Relaxed structures from a DFT study of CH2F2 adsorbed on Ir(111), with a quarter layer of O in fcc hollows (2×2)

They can include metastable forms and reference structures, such as a clean host or a free molecule. Learned potentials proposed many of the starting structures, and made any amorphous part.

A slab (CF2H2Ir64O4), relaxed in r2SCAN+rVV10 with the first 32 atoms held:
73
Lattice="10.8437 0 0 -5.4218 9.3909 0 0 0 25" pbc="T T F"
Ir 0 1.565 5
Ir 2.711 1.565 5
Ir 5.422 1.565 5
Ir 8.133 1.565 5
Ir -1.355 3.913 5
Ir 1.355 3.913 5
Ir 4.066 3.913 5
Ir 6.777 3.913 5
Ir -2.711 6.261 5
Ir 0 6.261 5
Ir 2.711 6.261 5
Ir 5.422 6.261 5
Ir -4.066 8.608 5
Ir -1.355 8.608 5
Ir 1.355 8.608 5
Ir 4.066 8.608 5
Ir 1.355 0.783 7.213
Ir 4.066 0.783 7.213
Ir 6.777 0.783 7.213
Ir 9.488 0.783 7.213
Ir 0 3.13 7.213
Ir 2.711 3.13 7.213
Ir 5.422 3.13 7.213
Ir 8.133 3.13 7.213
Ir -1.355 5.478 7.213
Ir 1.355 5.478 7.213
Ir 4.066 5.478 7.213
Ir 6.777 5.478 7.213
Ir -2.711 7.826 7.213
Ir 0 7.826 7.213
Ir 2.711 7.826 7.213
Ir 5.422 7.826 7.213
Ir -1.352 2.349 9.387
Ir 1.359 2.346 9.398
Ir 4.07 2.349 9.383
Ir 6.781 2.345 9.396
Ir -2.703 4.691 9.383
Ir -0.001 4.691 9.39
Ir 2.72 4.691 9.377
Ir 5.422 4.691 9.382
Ir -4.062 7.045 9.382
Ir -1.351 7.041 9.396
Ir 1.36 7.046 9.381
Ir 4.07 7.041 9.399
Ir -5.413 9.386 9.379
Ir -2.71 9.387 9.383
Ir 0.008 9.386 9.38
Ir 2.711 9.386 9.381
Ir 0.063 1.595 11.631
Ir 2.651 1.599 11.635
Ir 5.479 1.598 11.632
Ir 8.066 1.598 11.631
Ir 1.36 3.843 11.628
Ir 6.772 3.841 11.63
Ir -1.355 3.912 11.572
Ir 4.067 3.913 11.559
Ir -2.652 6.3 11.629
Ir -0.061 6.3 11.629
Ir 2.771 6.295 11.631
Ir 5.361 6.296 11.635
Ir -1.355 8.541 11.633
Ir 4.067 8.541 11.633
Ir -4.065 8.607 11.56
Ir 1.357 8.607 11.56
O 4.066 0.782 12.833
O 9.487 0.789 12.829
O 1.355 5.479 12.834
O 6.783 5.475 12.827
F -1.523 3.77 14.187
H 0.34 4.333 14.689
F -1.013 5.785 14.931
C -0.685 4.478 15.031
H -0.884 4.13 16.046

A slab (CF2H2Ir64O4), relaxed in r2SCAN+rVV10 with the first 32 atoms held:
73
Lattice="10.8437 0 0 -5.4218 9.3909 0 0 0 25" pbc="T T F"
Ir 0 1.565 5
Ir 2.711 1.565 5
Ir 5.422 1.565 5
Ir 8.133 1.565 5
Ir -1.355 3.913 5
Ir 1.355 3.913 5
Ir 4.066 3.913 5
Ir 6.777 3.913 5
Ir -2.711 6.261 5
Ir 0 6.261 5
Ir 2.711 6.261 5
Ir 5.422 6.261 5
Ir -4.066 8.608 5
Ir -1.355 8.608 5
Ir 1.355 8.608 5
Ir 4.066 8.608 5
Ir 1.355 0.783 7.213
Ir 4.066 0.783 7.213
Ir 6.777 0.783 7.213
Ir 9.488 0.783 7.213
Ir 0 3.13 7.213
Ir 2.711 3.13 7.213
Ir 5.422 3.13 7.213
Ir 8.133 3.13 7.213
Ir -1.355 5.478 7.213
Ir 1.355 5.478 7.213
Ir 4.066 5.478 7.213
Ir 6.777 5.478 7.213
Ir -2.711 7.826 7.213
Ir 0 7.826 7.213
Ir 2.711 7.826 7.213
Ir 5.422 7.826 7.213
Ir 1.36 2.345 9.399
Ir 4.07 2.35 9.381
Ir 6.781 2.345 9.397
Ir -1.35 2.35 9.381
Ir -2.703 4.691 9.38
Ir 0 4.69 9.382
Ir 2.719 4.69 9.378
Ir 5.423 4.691 9.383
Ir -4.062 7.044 9.383
Ir -1.352 7.041 9.396
Ir 1.359 7.045 9.389
Ir 4.07 7.042 9.397
Ir -5.413 9.386 9.378
Ir -2.711 9.387 9.382
Ir 0.009 9.385 9.385
Ir 2.711 9.386 9.39
Ir 0.057 1.597 11.633
Ir 2.651 1.599 11.634
Ir 5.479 1.606 11.626
Ir 8.074 1.606 11.628
Ir 1.356 3.844 11.634
Ir 6.778 3.847 11.633
Ir -1.353 3.912 11.56
Ir 4.068 3.912 11.56
Ir -2.653 6.294 11.633
Ir -0.068 6.294 11.631
Ir 2.776 6.291 11.629
Ir 5.362 6.296 11.635
Ir -1.361 8.538 11.629
Ir 4.073 8.539 11.628
Ir -4.065 8.608 11.559
Ir 1.357 8.608 11.575
O 4.071 0.779 12.836
O 9.483 0.779 12.836
O 1.355 5.485 12.823
O 6.777 5.479 12.832
F 1.361 8.479 14.12
H 5.894 0.798 14.698
H 7.732 0.761 14.71
C 6.801 0.232 14.919
F 1.362 9.202 16.197

A slab (CF2H2Ir64O4), relaxed in r2SCAN+rVV10 with the first 32 atoms held:
73
Lattice="10.8437 0 0 -5.4218 9.3909 0 0 0 25" pbc="T T F"
Ir 0 1.565 5
Ir 2.711 1.565 5
Ir 5.422 1.565 5
Ir 8.133 1.565 5
Ir -1.355 3.913 5
Ir 1.355 3.913 5
Ir 4.066 3.913 5
Ir 6.777 3.913 5
Ir -2.711 6.261 5
Ir 0 6.261 5
Ir 2.711 6.261 5
Ir 5.422 6.261 5
Ir -4.066 8.608 5
Ir -1.355 8.608 5
Ir 1.355 8.608 5
Ir 4.066 8.608 5
Ir 1.355 0.783 7.213
Ir 4.066 0.783 7.213
Ir 6.777 0.783 7.213
Ir 9.488 0.783 7.213
Ir 0 3.13 7.213
Ir 2.711 3.13 7.213
Ir 5.422 3.13 7.213
Ir 8.133 3.13 7.213
Ir -1.355 5.478 7.213
Ir 1.355 5.478 7.213
Ir 4.066 5.478 7.213
Ir 6.777 5.478 7.213
Ir -2.711 7.826 7.213
Ir 0 7.826 7.213
Ir 2.711 7.826 7.213
Ir 5.422 7.826 7.213
Ir 1.359 2.346 9.398
Ir 4.071 2.349 9.383
Ir 6.782 2.345 9.396
Ir -1.352 2.35 9.39
Ir -2.702 4.691 9.384
Ir 0 4.691 9.39
Ir 2.72 4.691 9.377
Ir 5.422 4.691 9.382
Ir -4.063 7.045 9.382
Ir -1.351 7.041 9.396
Ir 1.36 7.046 9.381
Ir 4.07 7.041 9.4
Ir -5.413 9.385 9.377
Ir -2.71 9.387 9.383
Ir 0.008 9.386 9.38
Ir 2.711 9.385 9.381
Ir 0.063 1.593 11.626
Ir 2.652 1.599 11.635
Ir 5.48 1.598 11.633
Ir 8.068 1.597 11.63
Ir 1.363 3.845 11.626
Ir 6.772 3.841 11.629
Ir -1.353 3.912 11.576
Ir 4.068 3.913 11.559
Ir -2.651 6.301 11.63
Ir -0.06 6.301 11.63
Ir 2.768 6.293 11.633
Ir 5.359 6.297 11.635
Ir -1.355 8.542 11.633
Ir 4.067 8.543 11.633
Ir -4.065 8.607 11.559
Ir 1.358 8.607 11.56
O 4.067 0.782 12.833
O 9.486 0.789 12.837
O 1.349 5.477 12.837
O 6.782 5.475 12.823
F -1.465 3.968 14.117
H -0.432 2.342 14.697
H 0.46 3.949 14.702
C -0.465 3.411 14.915
F -0.834 3.612 16.194

A slab (CF2H2Ir64O4), relaxed in rev-vdW-DF2 with the first 32 atoms held:
73
Lattice="10.9141 0 0 -5.4571 9.4519 0 0 0 25.1625" pbc="T T F"
Ir 0 1.575 5.032
Ir 2.729 1.575 5.032
Ir 5.457 1.575 5.032
Ir 8.186 1.575 5.032
Ir -1.364 3.938 5.032
Ir 1.364 3.938 5.032
Ir 4.092 3.938 5.032
Ir 6.821 3.938 5.032
Ir -2.729 6.302 5.032
Ir 0 6.302 5.032
Ir 2.729 6.302 5.032
Ir 5.457 6.302 5.032
Ir -4.092 8.664 5.032
Ir -1.364 8.664 5.032
Ir 1.364 8.664 5.032
Ir 4.092 8.664 5.032
Ir 1.364 0.788 7.26
Ir 4.092 0.788 7.26
Ir 6.821 0.788 7.26
Ir 9.55 0.788 7.26
Ir 0 3.15 7.26
Ir 2.729 3.15 7.26
Ir 5.457 3.15 7.26
Ir 8.186 3.15 7.26
Ir -1.364 5.514 7.26
Ir 1.364 5.514 7.26
Ir 4.092 5.514 7.26
Ir 6.821 5.514 7.26
Ir -2.729 7.877 7.26
Ir 0 7.877 7.26
Ir 2.729 7.877 7.26
Ir 5.457 7.877 7.26
Ir -1.361 2.364 9.447
Ir 4.096 2.364 9.445
Ir -2.722 4.722 9.443
Ir 0 4.722 9.448
Ir 2.736 4.722 9.44
Ir 5.457 4.723 9.444
Ir -4.09 7.09 9.445
Ir 1.368 7.091 9.443
Ir -5.45 9.448 9.441
Ir -2.728 9.449 9.445
Ir 0.006 9.448 9.442
Ir 2.729 9.448 9.444
Ir 1.367 2.362 9.465
Ir 6.824 2.361 9.463
Ir -1.361 7.087 9.463
Ir 4.096 7.087 9.466
Ir -1.363 3.938 11.641
Ir 4.093 3.938 11.634
Ir -4.092 8.663 11.635
Ir 1.365 8.663 11.635
Ir 0.056 1.605 11.704
Ir 2.671 1.608 11.709
Ir 5.511 1.607 11.706
Ir 8.125 1.608 11.706
Ir 1.366 3.875 11.701
Ir 6.818 3.873 11.704
Ir -2.675 6.336 11.704
Ir -0.056 6.336 11.701
Ir 2.781 6.332 11.704
Ir 5.399 6.334 11.709
Ir -1.365 8.601 11.706
Ir 4.092 8.602 11.706
O 4.093 0.787 12.925
O 9.549 0.792 12.923
O 1.361 5.513 12.932
O 6.824 5.512 12.92
F -1.459 3.811 14.492
H 0.181 4.914 14.917
F -1.541 5.923 15.196
C -0.838 4.755 15.297
H -0.891 4.392 16.333

A slab (CF2H2Ir64O4), relaxed in vdW-DF2 with the first 32 atoms held:
73
Lattice="11.2731 0 0 -5.6365 9.7628 0 0 0 25.99" pbc="T T F"
Ir 0 1.627 5.198
Ir 2.818 1.627 5.198
Ir 5.637 1.627 5.198
Ir 8.455 1.627 5.198
Ir -1.409 4.068 5.198
Ir 1.409 4.068 5.198
Ir 4.227 4.068 5.198
Ir 7.045 4.068 5.198
Ir -2.818 6.509 5.198
Ir 0 6.509 5.198
Ir 2.818 6.509 5.198
Ir 5.637 6.509 5.198
Ir -4.227 8.949 5.198
Ir -1.409 8.949 5.198
Ir 1.409 8.949 5.198
Ir 4.227 8.949 5.198
Ir 1.409 0.814 7.499
Ir 4.227 0.814 7.499
Ir 7.045 0.814 7.499
Ir 9.864 0.814 7.499
Ir 0 3.254 7.499
Ir 2.818 3.254 7.499
Ir 5.637 3.254 7.499
Ir 8.455 3.254 7.499
Ir -1.409 5.695 7.499
Ir 1.409 5.695 7.499
Ir 4.227 5.695 7.499
Ir 7.045 5.695 7.499
Ir -2.818 8.136 7.499
Ir 0 8.136 7.499
Ir 2.818 8.136 7.499
Ir 5.637 8.136 7.499
Ir -1.407 2.441 9.748
Ir 4.23 2.441 9.746
Ir -2.81 4.877 9.742
Ir 0 4.879 9.747
Ir 2.827 4.877 9.74
Ir 5.637 4.879 9.746
Ir -4.226 7.323 9.746
Ir 1.412 7.324 9.744
Ir -5.629 9.758 9.741
Ir -2.818 9.761 9.747
Ir 0.007 9.759 9.741
Ir 2.819 9.76 9.745
Ir 1.409 2.441 9.769
Ir 7.046 2.441 9.769
Ir -1.409 7.322 9.767
Ir 4.227 7.322 9.771
Ir -1.407 4.067 12.007
Ir 4.23 4.067 12.005
Ir -4.226 8.947 12.005
Ir 1.412 8.947 12.005
Ir 0.097 1.681 12.11
Ir 2.718 1.686 12.114
Ir 5.728 1.68 12.111
Ir 8.351 1.685 12.112
Ir 1.412 3.961 12.106
Ir 7.043 3.956 12.11
Ir -2.722 6.566 12.109
Ir -0.098 6.569 12.104
Ir 2.907 6.56 12.112
Ir 5.531 6.567 12.114
Ir -1.408 8.842 12.111
Ir 4.225 8.84 12.113
O 4.224 0.814 13.246
O 9.863 0.818 13.239
O 7.047 5.696 13.234
O 1.401 5.693 13.259
F -1.342 3.978 15.051
H 0.312 5.107 15.37
F -1.395 6.166 15.608
C -0.687 4.982 15.784
H -0.727 4.704 16.834
